Relaxed crystal structures

BaCd2Sb2 (P-3m1), relaxed in r2SCAN+rVV10:
{"group": "P-3m1", "cell": {"a": 4.789, "c": 8.085}, "sites": [["Ba", "1a", 0, 0, 0], ["Cd", "2d", "1/3", "2/3", 0.3686], ["Sb", "2d", "1/3", "2/3", 0.7368]]}

Sb2Te3 (P-3m1), relaxed in r2SCAN+rVV10:
{"group": "P-3m1", "cell": {"a": 4.267, "c": 10.585}, "sites": [["Te", "1a", 0, 0, 0], ["Sb", "2d", "1/3", "2/3", 0.1876], ["Te", "2d", "1/3", "2/3", 0.6514]]}

MgCd2Sb2 (P-3m1), relaxed in r2SCAN+rVV10:
{"group": "P-3m1", "cell": {"a": 4.534, "c": 7.391}, "sites": [["Mg", "1a", 0, 0, 0], ["Cd", "2d", "1/3", "2/3", 0.3815], ["Sb", "2d", "1/3", "2/3", 0.7844]]}

BaSn2Sb2 (P-3m1), relaxed in r2SCAN+rVV10:
{"group": "P-3m1", "cell": {"a": 4.471, "c": 10.46}, "sites": [["Ba", "1a", 0, 0, 0], ["Sn", "2d", "1/3", "2/3", 0.3612], ["Sb", "2d", "1/3", "2/3", 0.7795]]}

Na2ThSb2 (P-3m1), relaxed in r2SCAN+rVV10:
{"group": "P-3m1", "cell": {"a": 4.761, "c": 7.973}, "sites": [["Th", "1a", 0, 0, 0], ["Na", "2d", "1/3", "2/3", 0.3797], ["Sb", "2d", "1/3", "2/3", 0.7896]]}

Li2ThSb2 (P-3m1), relaxed in r2SCAN+rVV10:
{"group": "P-3m1", "cell": {"a": 4.558, "c": 7.445}, "sites": [["Th", "1a", 0, 0, 0], ["Li", "2d", "1/3", "2/3", 0.3761], ["Sb", "2d", "1/3", "2/3", 0.759]]}

Sb2Po2Te (P-3m1), relaxed in r2SCAN+rVV10:
{"group": "P-3m1", "cell": {"a": 4.342, "c": 10.552}, "sites": [["Te", "1a", 0, 0, 0], ["Sb", "2d", "1/3", "2/3", 0.1841], ["Po", "2d", "1/3", "2/3", 0.6464]]}

Sb2Te3 (P-3m1), relaxed in r2SCAN:
{"group": "P-3m1", "cell": {"a": 4.296, "c": 10.831}, "sites": [["Te", "1a", 0, 0, 0], ["Sb", "2d", "1/3", "2/3", 0.1841], ["Te", "2d", "1/3", "2/3", 0.6594]]}
